Relaxed point defects in BiLu3S6 (Ia-3)

Each is one defect in a periodic cell, named by the atoms that it adds and removes. Nearby atoms may have rearranged, and its site needn't be the most stable one. Unless it was free, the lattice is the bulk crystal's, which may come from another functional.

Fe in place of one Lu atom (Bi8FeLu23S48, charge -1, atomic moments summing to 3.8 μB), relaxed in r2SCAN:
80
Lattice="0 0 -12.5838 0 12.5838 0 12.5838 0 0" pbc="T T T"
Lu 3.166 3.704 -12.567
Lu 3.175 10.031 -12.552
Bi 0.05 0.001 -12.539
Bi 6.213 0.024 -12.514
S 4.396 1.694 -11.352
S 8.13 4.586 -11.393
S 1.855 8.001 -11.391
S 10.76 10.882 -11.398
S 11.388 1.854 -10.878
S 1.193 4.452 -10.879
S 7.471 8.155 -10.888
S 5.048 10.84 -10.814
S 8.001 1.201 -10.735
S 4.59 5.113 -10.738
S 10.877 7.497 -10.736
S 1.759 11.426 -10.693
Lu 6.263 3.116 -10.021
Lu 0.029 9.467 -10.012
Lu 2.57 6.292 -9.436
Lu 8.855 6.293 -9.439
Fe 3.674 12.568 -9.435
Lu 10.015 12.58 -9.442
Lu 0.031 3.111 -8.86
Lu 6.261 9.469 -8.873
S 1.748 1.158 -8.183
S 5.047 1.726 -8.087
S 10.873 5.085 -8.142
S 4.59 7.476 -8.139
S 7.998 11.384 -8.146
S 7.461 4.427 -7.997
S 1.194 8.134 -7.992
S 11.389 10.732 -8
S 10.751 1.694 -7.487
S 1.854 4.582 -7.483
S 8.126 8.002 -7.489
S 4.392 10.894 -7.531
Bi 6.218 12.553 -6.361
Bi 0.06 0.013 -6.345
Lu 3.164 2.539 -6.334
Lu 9.425 3.699 -6.296
Bi 0 6.288 -6.293
Bi 6.29 6.292 -6.294
Lu 3.167 8.887 -6.304
Lu 9.431 10.024 -6.278
S 8.126 1.689 -5.121
S 4.453 4.572 -5.109
S 10.741 7.998 -5.106
S 1.852 10.879 -5.084
S 1.207 1.856 -4.605
S 11.388 4.437 -4.595
S 5.105 8.135 -4.583
S 7.48 10.727 -4.584
S 4.587 1.183 -4.459
S 8.002 5.101 -4.453
S 1.706 7.493 -4.451
S 10.881 11.396 -4.449
Lu 6.311 3.125 -3.73
Lu 12.579 9.455 -3.721
Lu 3.717 6.287 -3.152
Lu 10.021 6.291 -3.153
Lu 2.569 0 -3.146
Lu 8.857 12.577 -3.146
Lu 12.579 3.133 -2.576
Lu 6.31 9.454 -2.561
S 10.886 1.183 -1.84
S 1.703 5.095 -1.844
S 8.003 7.478 -1.849
S 4.584 11.397 -1.841
S 7.485 1.854 -1.708
S 5.1 4.445 -1.711
S 11.391 8.139 -1.71
S 1.203 10.733 -1.684
S 1.853 1.712 -1.206
S 10.74 4.589 -1.195
S 4.451 7.999 -1.193
S 8.129 10.886 -1.175
Lu 9.431 2.563 -0.017
Bi 0.001 6.298 0
Bi 6.292 6.292 -0.004
Lu 9.43 8.876 -0.01

Fe in place of one Lu atom (Bi8FeLu23S48, charge +1, atomic moments summing to 3.9 μB), loosely relaxed in r2SCAN:
80
Lattice="0 0 -12.5838 0 12.5838 0 12.5838 0 0" pbc="T T T"
Bi 0.045 0.039 -12.561
Lu 9.445 2.592 -12.58
Lu 3.139 3.723 -12.569
Bi 12.571 6.315 -12.582
Lu 9.432 8.897 -12.579
Lu 3.155 10.04 -12.567
Bi 6.246 0.048 -12.535
S 8.122 4.605 -11.399
S 1.852 8.024 -11.386
S 10.799 10.905 -11.404
S 4.366 1.662 -11.295
S 11.389 1.849 -10.875
S 1.181 4.461 -10.882
S 7.445 8.19 -10.896
S 8.001 1.218 -10.738
S 4.583 5.101 -10.739
S 10.869 7.519 -10.716
S 4.985 10.924 -10.736
S 1.822 11.491 -10.68
Lu 6.274 3.149 -10.018
Lu 0.034 9.45 -10.003
Fe 3.642 -0.001 -9.437
Lu 2.568 6.292 -9.436
Lu 8.851 6.292 -9.444
Lu 10.012 12.577 -9.441
Lu 0.033 3.133 -8.878
Lu 6.273 9.434 -8.862
S 1.824 1.098 -8.204
S 10.864 5.058 -8.164
S 4.996 1.659 -8.14
S 4.586 7.482 -8.137
S 7.995 11.37 -8.142
S 7.444 4.399 -7.989
S 1.184 8.128 -7.993
S 11.387 10.727 -8.006
S 4.363 10.926 -7.59
S 10.796 1.67 -7.479
S 1.851 4.556 -7.49
S 8.123 7.981 -7.486
Lu 3.16 2.541 -6.316
Lu 9.43 3.681 -6.306
Bi 6.281 6.281 -6.284
Bi 12.572 6.269 -6.302
Lu 3.141 8.863 -6.307
Lu 9.443 9.991 -6.302
Bi 0.049 12.541 -6.321
Bi 6.25 12.54 -6.343
S 8.127 1.667 -5.111
S 4.445 4.565 -5.104
S 10.751 7.99 -5.103
S 1.874 10.863 -5.069
S 1.206 1.83 -4.621
S 11.38 4.433 -4.604
S 5.099 8.146 -4.596
S 7.497 10.737 -4.596
S 4.604 1.174 -4.473
S 7.999 5.083 -4.456
S 1.701 7.467 -4.464
S 10.909 11.401 -4.485
Lu 6.296 3.136 -3.723
Lu 0.014 9.421 -3.709
Lu 10.008 6.291 -3.152
Lu 2.589 0.004 -3.146
Lu 3.717 6.29 -3.149
Lu 8.878 12.568 -3.142
Lu 0.013 3.163 -2.598
Lu 6.298 9.443 -2.568
S 10.912 1.179 -1.82
S 1.698 5.117 -1.835
S 8.001 7.495 -1.839
S 4.603 11.408 -1.823
S 7.491 1.832 -1.692
S 5.095 4.436 -1.699
S 11.379 8.151 -1.704
S 1.2 10.757 -1.679
S 1.862 1.725 -1.219
S 10.751 4.592 -1.201
S 4.44 8.014 -1.193
S 8.113 10.903 -1.166
Bi 6.277 6.303 -0.012

Fe in place of one Lu atom (Bi8FeLu23S48, charge -3, atomic moments summing to 2.5 μB), loosely relaxed in r2SCAN:
80
Lattice="0 0 -12.5838 0 12.5838 0 12.5838 0 0" pbc="T T T"
Lu 3.187 3.692 -12.566
Bi 0.009 6.28 -12.582
Bi 6.295 6.294 -12.576
Bi 6.198 0.016 -12.496
Lu 3.162 10.033 -12.535
Bi 0.076 12.56 -12.506
S 4.409 1.708 -11.382
S 8.132 4.574 -11.372
S 1.858 7.983 -11.388
S 10.746 10.88 -11.391
S 11.384 1.856 -10.881
S 1.214 4.422 -10.879
S 7.48 8.16 -10.882
S 5.037 10.827 -10.825
S 8.009 1.191 -10.738
S 4.595 5.1 -10.722
S 10.876 7.499 -10.743
S 1.732 11.386 -10.679
Lu 6.239 3.077 -10.01
Lu 0.03 9.466 -10.014
Lu 2.574 6.272 -9.44
Lu 8.862 6.299 -9.442
Fe 3.571 12.467 -9.382
Lu 10.018 12.58 -9.442
Lu 0.05 3.1 -8.861
Lu 6.249 9.509 -8.873
S 1.746 1.169 -8.208
S 10.882 5.082 -8.153
S 4.592 7.482 -8.152
S 8.005 11.392 -8.143
S 5.054 1.762 -8.049
S 7.471 4.439 -8.004
S 1.212 8.141 -7.998
S 11.379 10.725 -7.993
S 10.741 1.702 -7.498
S 1.865 4.585 -7.491
S 8.125 8.015 -7.498
S 4.4 10.894 -7.505
Bi 0.074 0.026 -6.371
Lu 3.167 2.538 -6.368
Bi 6.208 12.578 -6.377
Lu 9.428 3.713 -6.302
Bi 0.003 6.292 -6.299
Bi 6.294 6.294 -6.302
Lu 3.178 8.896 -6.307
Lu 9.423 10.025 -6.262
S 8.137 1.704 -5.117
S 4.448 4.577 -5.112
S 10.727 8.006 -5.096
S 1.849 10.882 -5.079
S 1.209 1.849 -4.604
S 11.379 4.436 -4.589
S 5.106 8.138 -4.583
S 7.481 10.732 -4.58
S 4.586 1.201 -4.451
S 8.007 5.11 -4.453
S 10.884 11.401 -4.451
S 1.706 7.505 -4.447
Lu 6.316 3.132 -3.729
Lu 12.564 9.462 -3.718
Lu 3.72 6.293 -3.153
Lu 10.021 6.311 -3.151
Lu 2.574 0.004 -3.145
Lu 8.865 12.578 -3.148
Lu 12.574 3.121 -2.58
Lu 6.32 9.459 -2.566
S 1.711 5.078 -1.858
S 8.008 7.49 -1.86
S 10.885 1.184 -1.841
S 4.583 11.389 -1.838
S 7.491 1.858 -1.718
S 5.105 4.455 -1.719
S 11.392 8.149 -1.705
S 1.202 10.738 -1.692
S 1.849 1.706 -1.208
S 10.732 4.587 -1.205
S 4.447 8.006 -1.197
S 8.136 10.891 -1.179
Lu 9.425 2.563 -0.022
Lu 9.427 8.88 -0.019

Fe in place of one Lu atom (Bi8FeLu23S48, charge -2, atomic moments summing to 3 μB), loosely relaxed in r2SCAN:
80
Lattice="0 0 -12.5838 0 12.5838 0 12.5838 0 0" pbc="T T T"
Lu 3.167 3.68 -12.56
Bi 6.294 6.286 -12.575
Bi 6.211 0 -12.503
Lu 3.165 10.044 -12.533
Bi 0.057 12.543 -12.533
S 4.396 1.682 -11.376
S 8.13 4.574 -11.383
S 1.857 8.001 -11.385
S 10.737 10.877 -11.391
S 11.391 1.844 -10.886
S 1.194 4.447 -10.882
S 7.477 8.143 -10.88
S 5.048 10.809 -10.823
S 8.002 1.19 -10.735
S 4.586 5.097 -10.732
S 10.886 7.499 -10.736
S 1.74 11.449 -10.705
Lu 6.246 3.084 -10.016
Lu 0.038 9.494 -10.018
Fe 3.624 0.192 -9.518
Lu 10.017 0 -9.439
Lu 2.571 6.287 -9.436
Lu 8.864 6.292 -9.437
Lu 0.042 3.101 -8.867
Lu 6.251 9.488 -8.868
S 1.747 1.164 -8.2
S 10.886 5.088 -8.14
S 4.592 7.468 -8.143
S 8.004 11.387 -8.146
S 5.069 1.796 -8.041
S 7.476 4.435 -8.001
S 1.202 8.144 -7.995
S 11.387 10.735 -7.995
S 10.746 1.704 -7.495
S 1.857 4.587 -7.485
S 8.128 8.006 -7.489
S 4.428 10.868 -7.485
Bi 6.203 12.558 -6.379
Bi 0.066 0.026 -6.349
Lu 3.165 2.542 -6.348
Lu 9.427 3.704 -6.294
Bi 0.007 6.297 -6.296
Bi 6.295 6.286 -6.301
Lu 3.183 8.887 -6.302
Lu 9.428 10.027 -6.269
S 8.137 1.697 -5.11
S 4.452 4.573 -5.103
S 10.736 7.993 -5.106
S 1.846 10.877 -5.091
S 1.208 1.858 -4.603
S 11.391 4.442 -4.594
S 5.109 8.119 -4.576
S 7.471 10.727 -4.589
S 4.586 1.184 -4.459
S 8.003 5.101 -4.449
S 1.71 7.495 -4.44
S 10.872 11.38 -4.434
Lu 6.312 3.119 -3.727
Lu 12.569 9.457 -3.724
Lu 10.022 6.292 -3.152
Lu 2.568 12.581 -3.155
Lu 3.72 6.282 -3.14
Lu 8.858 12.569 -3.15
Lu 12.575 3.124 -2.577
Lu 6.313 9.446 -2.564
S 10.875 1.191 -1.854
S 1.706 5.082 -1.843
S 8 7.465 -1.847
S 4.584 11.385 -1.842
S 7.477 1.843 -1.706
S 5.1 4.436 -1.703
S 11.384 8.142 -1.712
S 1.205 10.725 -1.701
S 1.841 1.696 -1.21
S 10.739 4.589 -1.193
S 4.449 7.999 -1.183
S 8.137 10.872 -1.186
Lu 9.427 2.556 -0.021
Bi 0.004 6.297 0.001
Lu 9.425 8.867 -0.012

Fe in place of one Lu atom (Bi16FeLu47S96, atomic moments summing to 4.5 μB), relaxed in r2SCAN:
160
Lattice="-12.5838 -12.5838 0 -12.5838 0 -12.5838 0 -12.5838 -12.5838" pbc="T T T"
S -14.396 -14.28 -23.979
S -17.682 -17.042 -23.462
S -20.575 -20.084 -23.321
Lu -16.306 -18.89 -22.019
Lu -15.147 -12.583 -22.023
Lu -12.551 -9.465 -21.455
Lu -18.871 -15.737 -21.447
S -10.8 -11.447 -20.781
S -20.133 -23.452 -20.666
S -20.58 -17.69 -20.721
S -17.162 -13.782 -20.721
S -17.713 -20.756 -20.573
S -13.772 -14.433 -20.581
S -23.316 -20.598 -20.07
S -17.03 -17.185 -20.064
S -14.397 -10.886 -20.067
Lu -15.74 -21.465 -18.871
Bi -18.88 -18.884 -18.871
Bi -12.586 -18.877 -18.872
Lu -22.025 -16.31 -18.879
Lu -15.722 -15.16 -18.872
Bi -18.871 -12.583 -18.875
Bi -12.534 -12.59 -18.918
Lu -9.438 -10.041 -18.897
S -17.064 -23.482 -17.713
S -20.727 -20.593 -17.693
S -14.429 -17.174 -17.678
S -10.726 -14.289 -17.668
S -17.024 -10.881 -17.684
S -13.781 -20.722 -17.171
S -20.069 -17.034 -17.173
S -17.676 -14.429 -17.167
S -11.388 -10.737 -17.186
S -13.775 -8.134 -17.17
S -17.173 -20.077 -17.028
S -23.468 -17.693 -17.035
S -10.882 -17.678 -17.04
S -14.272 -13.76 -17.049
S -7.999 -11.397 -17.042
Lu -18.882 -22.03 -16.31
Lu -12.59 -15.723 -16.298
Lu -21.451 -18.875 -15.731
Lu -15.163 -18.875 -15.728
Lu -16.296 -12.587 -15.72
Lu -10.008 -12.575 -15.724
Lu -3.713 -12.579 -15.742
Lu -15.155 -6.291 -15.728
Lu -12.589 -22.027 -15.157
Lu -18.881 -15.719 -15.152
Lu -6.282 -15.733 -15.161
Lu -12.578 -9.431 -15.162
S -14.274 -23.988 -14.409
S -10.879 -20.074 -14.419
S -17.176 -17.676 -14.431
S -20.579 -13.767 -14.416
S -7.989 -13.775 -14.428
S -14.282 -11.385 -14.427
S -10.881 -7.475 -14.423
S -13.783 -17.026 -14.283
S -23.968 -14.431 -14.268
S -11.39 -14.425 -14.282
S -17.681 -10.731 -14.288
S -5.094 -10.739 -14.297
S -7.482 -8.129 -14.29
S -13.777 -4.445 -14.282
S -14.428 -20.576 -13.777
S -20.727 -17.157 -13.77
S -8.132 -17.175 -13.781
S -17.063 -14.266 -13.751
S -4.439 -14.285 -13.778
S -10.737 -10.87 -13.777
S -14.418 -7.988 -13.772
Lu -9.44 -21.471 -12.567
Bi -18.88 -18.866 -12.588
Bi -12.585 -18.873 -12.586
Lu -15.744 -16.283 -12.586
Lu -9.432 -15.16 -12.583
Lu -22.017 -15.126 -12.559
Bi -12.58 -12.578 -12.58
Bi -6.286 -12.583 -12.584
Lu -15.73 -10.003 -12.589
Lu -3.143 -10.006 -12.589
Lu -9.437 -8.855 -12.582
Bi -18.875 -6.302 -12.586
Bi -12.587 -6.281 -12.573
Lu -15.723 -3.714 -12.573
Bi -25.116 -12.576 -12.54
Bi -18.929 -12.549 -12.543
S -10.738 -17.175 -11.392
S -14.424 -14.28 -11.396
S -8.133 -10.873 -11.391
S -17.039 -8.004 -11.387
S -4.446 -7.981 -11.392
S -10.734 -4.568 -11.393
S -20.819 -10.948 -11.27
S -11.394 -20.722 -10.885
S -17.715 -16.998 -10.881
S -7.477 -14.429 -10.878
S -13.78 -10.734 -10.879
S -1.191 -10.73 -10.882
S -11.392 -8.126 -10.878
S -20.13 -14.297 -10.788
S -14.301 -17.671 -10.745
S -10.874 -13.778 -10.738
S -17.173 -11.39 -10.745
S -4.582 -11.386 -10.738
S -7.994 -7.472 -10.737
S -14.283 -5.085 -10.722
S -10.797 -1.139 -10.676
Lu -12.583 -15.729 -10.012
Lu -18.892 -9.465 -10.009
Lu -6.288 -9.429 -10.009
Lu -12.551 -3.117 -10.007
Lu -10.009 -18.887 -9.44
Fe -21.444 -12.585 -9.428
Lu -15.16 -12.583 -9.438
Lu -8.858 -12.583 -9.436
Lu -10.01 -6.278 -9.439
Lu -3.722 -6.277 -9.435
Lu -12.583 -9.436 -8.865
Lu -6.308 -3.118 -8.865
S -1.696 -7.495 -8.152
S -17.171 -13.779 -8.13
S -10.877 -11.389 -8.136
S -14.299 -7.492 -8.13
S -7.994 -5.079 -8.138
S -11.393 -17.043 -8.002
S -13.777 -14.43 -7.999
S -7.479 -10.734 -7.991
S -5.095 -8.128 -7.992
S -11.397 -4.446 -7.995
S -8.236 -1.633 -7.602
S -8.132 -14.293 -7.48
S -14.424 -10.884 -7.482
S -10.737 -7.989 -7.486
S -4.455 -4.579 -7.485
Lu -15.726 -15.163 -6.288
Bi -12.58 -12.588 -6.294
Lu -9.436 -10.005 -6.289
Lu -3.135 -8.869 -6.298
Bi -6.292 -6.28 -6.29
Bi -0.002 -6.301 -6.302
Lu -9.445 -3.698 -6.309
Bi -6.342 -0.032 -6.328
S -10.737 -14.296 -5.093
S -8.131 -7.99 -5.097
S -1.834 -4.595 -5.1
S -11.393 -10.744 -4.588
S -7.494 -4.431 -4.598
S -5.095 -1.856 -4.591
S -4.582 -7.477 -4.457
S -14.28 -13.779 -4.447
S -7.991 -11.388 -4.447
Lu -12.578 -15.735 -3.709
Lu -6.281 -9.433 -3.716
Lu -10.006 -12.59 -3.147
Lu -8.873 -6.291 -3.147
S -4.584 -5.106 -1.835
S -7.491 -8.148 -1.699
S -10.726 -10.878 -1.204
